Relaxed surfaces of Re10Si9Ga11 (P2)

Miller indices refer to the conventional cell with roughly a = 7.1 Å, b = 8.1 Å, c = 7.1 Å, beta = 90.1°. A slab's termination, or an adsorbate's site, needn't be the most stable one. Unless it was free, the lattice is the bulk crystal's, which may come from another functional.

A (010) slab (11 Ga, 10 Re and 9 Si atoms), relaxed in RPBE with the first 15 atoms held:
30
Lattice="7.2195 0 0 -0.02 7.2333 0 0 0 21.3372" pbc="T T F"
Ga 2.927 1.404 5.993
Ga 4.272 5.83 5.993
Ga 5.753 2.888 6.089
Ga 1.447 4.346 6.089
Si 0 0 6.235
Re 0.725 2.056 7.477
Re 3.6 3.617 7.505
Re 6.475 5.178 7.477
Re 5.044 0.665 7.587
Re 2.156 6.569 7.587
Si 2.894 1.469 8.71
Ga 5.793 2.901 8.741
Ga 1.406 4.332 8.741
Si 4.305 5.764 8.71
Si 0 0 8.762
Si 5.05 0.723 10.091
Si 0.72 2.169 10.107
Si 3.6 3.617 10.095
Si 6.48 5.065 10.107
Si 2.15 6.51 10.091
Re 0 0 11.237
Re 2.877 1.434 11.219
Re 4.323 5.799 11.219
Re 5.75 2.89 11.354
Re 1.45 4.344 11.354
Ga 5.046 0.695 12.816
Ga 0.739 2.145 12.802
Ga 3.6 3.617 12.792
Ga 6.461 5.088 12.802
Ga 2.154 6.538 12.816

A (010) slab with C added as an adsorbate (1 C, 11 Ga, 10 Re and 9 Si atoms), relaxed in RPBE with the first 15 atoms held:
31
Lattice="7.2195 0 0 -0.02 7.2333 0 0 0 21.3372" pbc="T T F"
Ga 5.05 0.711 6.018
Ga 0.728 2.164 6.021
Ga 3.6 3.617 6.025
Ga 6.471 5.07 6.021
Ga 2.15 6.522 6.018
Re 0 0 7.532
Re 5.757 2.895 7.492
Re 1.443 4.338 7.492
Re 2.882 1.438 7.557
Re 4.317 5.795 7.557
Si 5.043 0.725 8.738
Si 0.724 2.17 8.717
Si 3.6 3.617 8.73
Si 6.475 5.063 8.717
Si 2.156 6.509 8.738
Si 7.206 0.036 10.056
Si 2.883 1.485 10.103
Ga 5.797 2.9 10.073
Ga 1.428 4.3 10.105
Si 4.295 5.772 10.087
Re 2.09 6.539 11.25
Re 5.067 0.648 11.308
Re 3.611 3.633 11.332
Re 6.51 5.172 11.277
Re 0.736 2.069 11.418
Ga 5.804 2.988 12.699
Si 7.048 0.223 12.815
Ga 2.915 1.372 12.767
C 0.679 5.847 12.772
Ga 4.278 5.785 12.77
Ga 1.619 4.126 13.047

A (010) slab with C added as an adsorbate (1 C, 11 Ga, 10 Re and 9 Si atoms), relaxed in RPBE with the first 15 atoms held:
31
Lattice="7.2195 0 0 -0.02 7.2333 0 0 0 21.3372" pbc="T T F"
Ga 5.05 0.711 6.018
Ga 0.728 2.164 6.021
Ga 3.6 3.617 6.025
Ga 6.471 5.07 6.021
Ga 2.15 6.522 6.018
Re 0 0 7.532
Re 5.757 2.895 7.492
Re 1.443 4.338 7.492
Re 2.882 1.438 7.557
Re 4.317 5.795 7.557
Si 5.043 0.725 8.738
Si 0.724 2.17 8.717
Si 3.6 3.617 8.73
Si 6.475 5.063 8.717
Si 2.156 6.509 8.738
Si -0.018 7.216 10.048
Si 2.918 1.423 10.106
Ga 5.815 2.899 10.078
Ga 1.377 4.368 10.126
Si 4.315 5.772 10.087
Re 5.059 0.683 11.24
Re 3.553 3.566 11.283
Re 2.161 6.563 11.262
Re 0.8 2.085 11.367
Re 6.437 5.202 11.368
Si 0.055 0.002 12.589
C 2.167 2.88 12.742
Ga 5.785 2.916 12.689
Ga 4.195 5.77 12.756
Ga 3.335 1.31 13.205
Ga 1.395 4.695 13.162

A (010) slab (11 Ga, 10 Re and 9 Si atoms), relaxed in RPBE with the first 15 atoms held:
30
Lattice="7.2195 0 0 -0.02 7.2333 0 0 0 21.3372" pbc="T T F"
Ga 5.05 0.711 6.018
Ga 0.728 2.164 6.021
Ga 3.6 3.617 6.025
Ga 6.471 5.07 6.021
Ga 2.15 6.522 6.018
Re 0 0 7.532
Re 5.757 2.895 7.492
Re 1.443 4.338 7.492
Re 2.882 1.438 7.557
Re 4.317 5.795 7.557
Si 5.043 0.725 8.738
Si 0.724 2.17 8.717
Si 3.6 3.617 8.73
Si 6.475 5.063 8.717
Si 2.156 6.509 8.738
Si 0.001 0 10.038
Si 2.888 1.471 10.097
Ga 5.794 2.897 10.071
Ga 1.406 4.335 10.072
Si 4.312 5.761 10.096
Re 5.046 0.662 11.237
Re 2.156 6.569 11.237
Re 0.722 2.059 11.337
Re 3.601 3.616 11.319
Re 6.476 5.176 11.331
Si -0.02 7.23 12.569
Ga 5.76 2.892 12.724
Ga 1.441 4.344 12.728
Ga 2.927 1.405 12.814
Ga 4.279 5.825 12.816

A (010) slab with O added as an adsorbate (11 Ga, 1 O, 10 Re and 9 Si atoms), relaxed in RPBE with the first 15 atoms held:
31
Lattice="7.2195 0 0 -0.02 7.2333 0 0 0 21.3372" pbc="T T F"
Ga 5.05 0.711 6.018
Ga 0.728 2.164 6.021
Ga 3.6 3.617 6.025
Ga 6.471 5.07 6.021
Ga 2.15 6.522 6.018
Re 0 0 7.532
Re 5.757 2.895 7.492
Re 1.443 4.338 7.492
Re 2.882 1.438 7.557
Re 4.317 5.795 7.557
Si 5.043 0.725 8.738
Si 0.724 2.17 8.717
Si 3.6 3.617 8.73
Si 6.475 5.063 8.717
Si 2.156 6.509 8.738
Si 0 0 10.049
Si 2.893 1.473 10.095
Ga 5.783 2.898 10.08
Ga 1.416 4.335 10.08
Si 4.307 5.76 10.095
Re 5.045 0.657 11.236
Re 2.154 6.577 11.236
Re 0.716 2.059 11.314
Re 6.484 5.174 11.315
Re 3.599 3.617 11.353
Si 0 0 12.694
Ga 5.782 2.877 12.743
Ga 1.418 4.357 12.743
Ga 2.892 1.418 12.786
Ga 4.307 5.815 12.786
O 0.001 0.004 14.268

A (010) slab with O added as an adsorbate (11 Ga, 1 O, 10 Re and 9 Si atoms), relaxed in RPBE with the first 15 atoms held:
31
Lattice="7.2195 0 0 -0.02 7.2333 0 0 0 21.3372" pbc="T T F"
Ga 5.05 0.711 6.018
Ga 0.728 2.164 6.021
Ga 3.6 3.617 6.025
Ga 6.471 5.07 6.021
Ga 2.15 6.522 6.018
Re 0 0 7.532
Re 5.757 2.895 7.492
Re 1.443 4.338 7.492
Re 2.882 1.438 7.557
Re 4.317 5.795 7.557
Si 5.043 0.725 8.738
Si 0.724 2.17 8.717
Si 3.6 3.617 8.73
Si 6.475 5.063 8.717
Si 2.156 6.509 8.738
Si -0.013 7.213 10.043
Si 2.888 1.47 10.08
Ga 5.788 2.927 10.093
Ga 1.412 4.361 10.1
Si 4.296 5.74 10.122
Re 5.04 0.665 11.17
Re 0.732 2.067 11.237
Re 2.164 6.596 11.289
Re 3.602 3.568 11.364
Re 6.469 5.21 11.443
Si 7.079 0.154 12.641
Ga 2.891 1.429 12.802
Ga 1.433 4.319 12.756
Ga 4.275 5.804 12.838
Ga 5.836 2.704 12.851
O 6.499 1.006 13.945
